Relaxed point defects in GdRu2Si (Cmcm)

Each is one defect in a periodic cell, named by the atoms that it adds and removes. Nearby atoms may have rearranged, and its site needn't be the most stable one. Unless it was free, the lattice is the bulk crystal's, which may come from another functional.

One Gd vacancy (Gd19Ru40Si20, net moment 7.2 μB), relaxed in r2SCAN:
79
Lattice="4.2584 0 -8.4761 -8.5168 0 -4.2381 -12.7752 15.9435 -21.1903" pbc="T T T"
Ru -14.908 15.551 -28.8
Si -14.876 13.102 -28.588
Ru -9.875 15.506 -28.646
Si -12.775 10.872 -26.527
Ru -14.898 11.975 -26.502
Ru -10.639 11.958 -26.507
Gd -17.087 14.277 -26.521
Gd -12.638 14.294 -26.469
Gd -8.5 14.032 -26.316
Ru -10.556 15.532 -24.5
Ru -12.778 11.934 -24.396
Ru -8.496 11.914 -24.357
Si -10.632 13.036 -24.381
Si -14.925 13.052 -24.407
Ru -19.935 15.508 -24.448
Ru -15.006 15.475 -24.402
Gd -10.632 9.629 -24.347
Gd -12.795 14.166 -22.532
Ru -14.914 12.016 -22.259
Ru -8.512 8.438 -22.229
Si -12.787 10.873 -22.236
Si -8.515 10.873 -22.211
Ru -10.647 11.982 -22.248
Gd -17.124 14.321 -22.23
Ru -8.526 7.456 -20.121
Gd -6.399 9.639 -20.119
Gd -10.654 9.652 -20.13
Ru -16.999 12.033 -20.14
Ru -12.777 12.027 -20.146
Ru -8.551 12.029 -20.129
Si -14.875 13.173 -20.141
Si -10.679 13.164 -20.139
Si -12.76 10.851 -18.051
Gd -10.661 6.259 -17.969
Gd -6.389 6.284 -17.994
Ru -12.769 8.432 -17.989
Ru -8.536 8.45 -18.004
Ru -4.247 8.44 -17.987
Si -8.508 10.891 -18.012
Ru -10.635 11.984 -18.016
Ru -6.409 3.957 -15.851
Ru -12.769 7.448 -15.862
Ru -8.496 7.482 -15.88
Ru -4.259 7.473 -15.868
Gd -10.639 9.627 -15.881
Gd -6.37 9.655 -15.923
Si -4.269 5.049 -15.816
Si -8.546 5.058 -15.846
Si -6.381 2.824 -13.759
Ru -8.496 8.454 -13.768
Si -2.162 2.866 -13.727
Ru -8.499 3.937 -13.735
Ru -4.274 3.94 -13.71
Ru 0 3.978 -13.739
Gd -10.65 6.262 -13.741
Gd -6.366 6.273 -13.719
Gd -0.112 1.643 -11.665
Ru -6.381 3.903 -11.623
Ru -2.134 3.918 -11.613
Si -4.263 4.996 -11.567
Si -8.475 5.061 -11.618
Ru -8.516 7.492 -11.64
Ru -5.585 0.68 -9.59
Ru -2.923 0.684 -9.631
Ru 2.132 0.425 -9.506
Si -6.443 2.884 -9.488
Si -2.06 2.876 -9.481
Ru -4.248 3.757 -9.503
Ru -8.517 3.966 -9.482
Gd -6.369 6.256 -9.511
Si -4.243 5.011 -7.452
Gd 0.102 1.629 -7.425
Gd -8.519 1.655 -7.382
Ru -6.395 3.948 -7.371
Ru -2.091 3.939 -7.364
Gd -4.24 1.729 -7.096
Ru -2.042 0.435 -5.383
Ru -6.493 0.433 -5.344
Si -2.107 2.866 -5.232

One Ru vacancy (Gd20Ru39Si20, net moment 0.2 μB), relaxed in r2SCAN:
79
Lattice="4.2584 0 -8.4761 -8.5168 0 -4.2381 -12.7752 15.9435 -21.1903" pbc="T T T"
Si -14.93 13.013 -28.611
Ru -14.906 15.462 -28.61
Ru -10.64 15.474 -28.6
Si -12.773 10.855 -26.488
Ru -10.631 11.909 -26.484
Gd -17.038 14.238 -26.499
Gd -8.516 14.245 -26.472
Gd -12.771 14.265 -26.487
Gd -10.73 9.654 -24.353
Ru -8.515 11.847 -24.369
Ru -12.775 11.944 -24.362
Si -14.923 13.024 -24.381
Si -10.617 13.014 -24.363
Ru -19.166 15.454 -24.371
Ru -14.899 15.464 -24.369
Ru -10.643 15.467 -24.365
Si -8.515 10.692 -22.279
Ru -6.401 11.904 -22.254
Gd -17.038 14.254 -22.254
Si -12.785 10.84 -22.239
Ru -14.903 11.947 -22.25
Ru -10.633 11.893 -22.247
Gd -12.768 14.26 -22.249
Ru -8.51 7.582 -20.558
Gd -6.379 9.631 -20.152
Ru -8.516 11.867 -20.162
Gd -10.646 9.6 -20.129
Ru -17.029 11.946 -20.137
Ru -12.773 11.875 -20.1
Si -14.884 13.03 -20.12
Si -10.643 13 -20.131
Ru -8.495 8.421 -18.267
Gd -6.388 6.332 -18.008
Gd -10.634 6.366 -18.01
Si -12.775 10.699 -17.986
Si -8.504 10.84 -18.02
Ru -10.656 11.895 -18.015
Ru -4.279 8.419 -17.76
Ru -12.777 8.314 -17.253
Ru -8.489 7.543 -16.017
Ru -6.383 4.039 -15.889
Si -8.515 5.123 -15.897
Si -4.26 5.179 -15.891
Gd -6.39 9.633 -15.874
Gd -10.561 9.655 -15.907
Ru -4.263 7.58 -15.469
Ru -12.774 8.3 -14.545
Si -6.375 2.944 -13.767
Si -2.142 2.951 -13.775
Ru -8.517 4.037 -13.773
Ru -0.003 4.045 -13.783
Ru -4.259 4.099 -13.76
Gd -10.641 6.356 -13.795
Gd -6.392 6.356 -13.75
Ru -8.516 8.419 -13.775
Gd -4.254 1.709 -11.657
Ru -10.65 4.039 -11.655
Ru -6.37 4.068 -11.65
Ru -2.146 4.067 -11.656
Si -4.258 5.204 -11.651
Gd 0.002 1.697 -11.648
Si -8.518 5.123 -11.649
Ru -8.541 7.542 -11.533
Ru -6.378 0.506 -9.53
Ru -2.14 0.493 -9.54
Ru 2.134 0.499 -9.534
Si -2.142 2.943 -9.54
Si -6.376 2.952 -9.532
Ru -8.515 4.047 -9.524
Ru -4.258 4.096 -9.544
Gd -6.398 6.365 -9.537
Gd -8.512 1.716 -7.414
Gd -4.259 1.708 -7.418
Gd -0.007 1.704 -7.418
Ru -6.387 4.063 -7.415
Si -4.256 5.18 -7.415
Ru -6.384 0.502 -5.295
Ru -2.139 0.492 -5.299
Si -2.129 2.934 -5.295

One Si vacancy (Gd20Ru40Si19, net moment 0.9 μB), relaxed in r2SCAN:
79
Lattice="4.2584 0 -8.4761 -8.5168 0 -4.2381 -12.7752 15.9435 -21.1903" pbc="T T T"
Si -14.915 13.045 -28.613
Ru -14.909 15.488 -28.62
Ru -10.625 15.491 -28.597
Si -12.776 10.881 -26.487
Ru -10.627 11.925 -26.477
Gd -17.04 14.262 -26.486
Gd -12.768 14.282 -26.49
Gd -8.519 14.269 -26.485
Gd -10.618 9.598 -24.354
Ru -8.517 11.932 -24.369
Ru -12.77 11.954 -24.365
Si -14.917 13.041 -24.381
Si -10.634 13.054 -24.366
Ru -19.182 15.474 -24.373
Ru -14.903 15.487 -24.359
Ru -10.642 15.507 -24.367
Si -8.516 10.731 -22.295
Ru -10.625 11.919 -22.254
Ru -6.408 11.925 -22.259
Ru -14.905 11.958 -22.25
Gd -17.033 14.266 -22.254
Si -12.771 10.868 -22.248
Gd -12.774 14.276 -22.246
Ru -8.507 7.571 -20.442
Ru -8.517 11.89 -20.161
Gd -10.644 9.639 -20.131
Gd -6.379 9.657 -20.147
Ru -17.037 11.949 -20.135
Ru -12.774 11.889 -20.101
Si -14.89 13.04 -20.118
Si -10.647 13.017 -20.129
Ru -8.49 8.447 -18.211
Gd -10.568 6.363 -18.095
Gd -6.387 6.336 -18.012
Si -12.778 10.729 -17.966
Si -8.52 10.864 -18.014
Ru -10.666 11.913 -18.009
Ru -4.283 8.451 -17.811
Ru -12.778 8.106 -17.444
Ru -8.508 7.561 -15.985
Ru -6.392 4.024 -15.889
Si -8.531 5.132 -15.905
Si -4.271 5.149 -15.888
Gd -10.674 9.599 -15.903
Gd -6.396 9.658 -15.881
Ru -4.269 7.573 -15.582
Ru -12.772 8.109 -14.341
Ru -8.518 4.039 -13.775
Ru -0.009 4.033 -13.777
Gd -6.465 6.358 -13.835
Ru -8.517 8.475 -13.772
Si -6.348 2.976 -13.732
Si -2.169 2.977 -13.732
Ru -4.258 4.178 -13.721
Gd -10.571 6.359 -13.711
Gd -4.257 1.794 -11.658
Ru -10.641 4.018 -11.658
Ru -6.281 4.209 -11.657
Ru -2.237 4.209 -11.656
Ru -4.259 5.929 -11.657
Gd -0.012 1.703 -11.641
Si -8.505 5.13 -11.645
Ru -8.525 7.559 -11.559
Ru -2.131 0.527 -9.552
Si -6.349 2.982 -9.579
Si -2.169 2.974 -9.581
Ru -4.258 4.177 -9.59
Ru -6.391 0.539 -9.539
Ru 2.128 0.53 -9.523
Ru -8.51 4.034 -9.533
Gd -6.463 6.362 -9.455
Gd -8.515 1.731 -7.389
Gd -4.258 1.731 -7.443
Gd 0.009 1.706 -7.43
Ru -6.388 4.04 -7.416
Si -4.245 5.146 -7.422
Ru -6.382 0.531 -5.288
Ru -2.133 0.494 -5.299
Si -2.13 2.917 -5.295
